Relaxed crystal structures

Sr3Yb2F10 (I4/mmm), relaxed in r2SCAN:
{"group": "I4/mmm", "cell": {"a": 4.02, "c": 28.522}, "sites": [["Sr", "2a", 0, 0, 0], ["Sr", "4e", 0, 0, 0.3971], ["Yb", "4e", 0, 0, 0.2021], ["F", "8g", 0, 0.5, 0.0515], ["F", "8g", 0, 0.5, 0.1546], ["F", "4d", 0, 0.5, 0.25]]}

Sr3Lu2O2F8 (I4/mmm), relaxed in r2SCAN:
{"group": "I4/mmm", "cell": {"a": 3.906, "c": 28.556}, "sites": [["Sr", "2a", 0, 0, 0], ["Sr", "4e", 0, 0, 0.3948], ["Lu", "4e", 0, 0, 0.2121], ["F", "8g", 0, 0.5, 0.0526], ["F", "8g", 0, 0.5, 0.1577], ["O", "4d", 0, 0.5, 0.25]]}

Sr3Lu2O2F8 (C2/m), relaxed in r2SCAN:
{"group": "I2/m", "cell": {"a": 4.015, "b": 3.881, "c": 28.542, "beta": 93.2}, "sites": [["Sr", "2a", 0, 0, 0], ["Sr", "4i", 0.044, 0, 0.6045], ["Lu", "4i", -0.0123, 0, 0.2135], ["F", "4i", 0.5233, 0, 0.5538], ["F", "4i", 0.5199, 0, 0.0508], ["F", "4i", 0.5837, 0, 0.6611], ["F", "4i", 0.6187, 0, 0.153], ["O", "4i", 0.4953, 0, 0.7533]]}

Sr2CdF6 (P-62m), relaxed in r2SCAN:
{"group": "P-62m", "cell": {"a": 6.313, "c": 3.512}, "sites": [["Cd", "1b", 0, 0, 0.5], ["Sr", "2c", "1/3", "2/3", 0], ["F", "3f", 0.2431, 0, 0], ["F", "3g", 0.5879, 0, 0.5]]}

Sr3W2O8F2 (P-1), relaxed in r2SCAN:
{"group": "P-1", "cell": {"a": 5.582, "b": 7.206, "c": 6.741, "alpha": 81.99, "beta": 66, "gamma": 66.45}, "sites": [["Sr", "1a", 0, 0, 0], ["Sr", "2i", 0.5946, 0.6084, 0.2134], ["W", "2i", 0.1908, 0.2102, 0.3766], ["O", "2i", 0.2529, 0.1603, 0.6197], ["O", "2i", 0.2299, 0.9791, 0.2751], ["O", "2i", 0.8345, 0.3937, 0.4603], ["O", "2i", 0.4575, 0.2959, 0.1757], ["F", "2i", 0.0262, 0.3077, 0.0485]]}

Sr2WO4F2 (P-1), relaxed in r2SCAN:
{"group": "P-1", "cell": {"a": 5.665, "b": 7.24, "c": 7.912, "alpha": 109.09, "beta": 90.38, "gamma": 66.44}, "sites": [["Sr", "2i", 0.3412, 0.8372, 0.0884], ["Sr", "2i", 0.9954, 0.5253, 0.2606], ["W", "2i", 0.648, 0.1711, 0.4099], ["O", "2i", 0.792, 0.2051, 0.613], ["O", "2i", 0.6425, 0.9127, 0.3223], ["O", "2i", 0.3237, 0.3783, 0.4643], ["O", "2i", 0.8352, 0.1848, 0.2363], ["F", "2i", 0.3164, 0.1793, 0.1022], ["F", "2i", 0.7549, 0.4791, 0.007]]}

Sr3Lu2O2F8 (C2/m), relaxed in r2SCAN:
{"group": "I2/m", "cell": {"a": 9.728, "b": 3.894, "c": 11.974, "beta": 106.02}, "sites": [["Sr", "2a", 0, 0, 0], ["Sr", "4i", 0.193, 0, 0.6], ["Lu", "4i", 0.3764, 0, 0.2124], ["O", "4i", 0.1528, 0, 0.208], ["F", "4i", 0.2632, 0, 0.0143], ["F", "4i", 0.5487, 0, 0.3922], ["F", "4i", 0.633, 0, 0.2015], ["F", "4i", 0.0562, 0, 0.394]]}
